Relaxed point defects in Zr4Ni3As8 (P-4m2)

Each is one defect in a periodic cell, named by the atoms that it adds and removes. Nearby atoms may have rearranged, and its site needn't be the most stable one. Unless it was free, the lattice is the bulk crystal's, which may come from another functional.

One Zr vacancy (As40Ni15Zr19), relaxed in r2SCAN:
74
Lattice="7.6276 -3.8138 0 11.4415 3.8138 0 22.8829 7.6276 17.5861" pbc="T T T"
Ni 5.686 -1.912 0.054
Ni 9.595 -1.905 0.055
Ni 7.638 0.047 0.055
Ni 11.457 3.764 0.055
As 5.726 -0.001 1.415
As 9.55 0.005 1.415
As 13.362 -0.001 1.413
As 17.173 -0.008 1.415
As 13.369 3.812 1.415
Zr 7.627 1.88 2.348
Zr 11.468 1.932 2.348
Zr 11.427 -1.894 2.354
Zr 15.297 1.891 2.354
As 19.072 0.054 4.426
As 17.229 1.914 4.439
As 20.935 1.897 4.439
As 19.093 3.758 4.426
As 11.45 -0.012 4.507
As 15.272 0.01 4.507
As 9.548 1.906 4.504
As 13.346 1.915 4.504
As 15.268 3.812 4.503
As 17.191 5.71 4.504
Zr 17.19 0.01 6.621
Zr 13.345 3.821 6.618
Zr 17.192 3.804 6.618
Zr 20.974 3.801 6.621
Zr 24.803 3.813 6.639
As 15.268 1.911 7.565
As 19.082 1.906 7.561
As 22.897 1.9 7.565
As 19.084 5.722 7.569
As 22.895 5.717 7.569
Ni 17.175 1.907 8.802
Ni 20.989 1.905 8.802
Ni 17.174 5.719 8.804
Ni 20.989 5.719 8.804
Ni 24.804 5.72 8.804
As 17.176 3.813 10.037
As 20.99 3.811 10.036
As 24.803 3.813 10.037
As 28.616 3.814 10.035
As 24.802 7.626 10.037
Zr 22.893 1.905 10.964
Zr 19.084 5.717 10.962
Zr 22.894 5.722 10.962
Zr 26.712 5.721 10.964
Zr 30.524 5.719 10.957
As 22.892 3.814 13.114
As 26.715 3.811 13.114
As 17.174 5.715 13.113
As 20.989 5.72 13.116
As 24.804 5.724 13.113
As 28.622 5.717 13.111
As 32.426 5.722 13.111
As 22.899 7.633 13.112
As 26.71 7.627 13.121
As 30.521 7.619 13.112
Zr 36.245 7.626 15.24
Zr 28.64 3.829 15.269
Zr 28.633 7.602 15.272
Zr 32.408 7.61 15.269
Zr 24.787 7.651 15.272
As 26.706 5.722 16.191
As 34.342 5.717 16.191
As 30.528 9.536 16.189
As 34.334 9.53 16.189
As 30.524 5.719 16.269
Ni 26.71 7.626 17.578
Ni 34.338 7.624 17.579
Ni 38.151 7.629 17.579
Ni 28.623 9.532 17.58
Ni 32.431 9.533 17.579
Ni 36.239 9.534 17.58
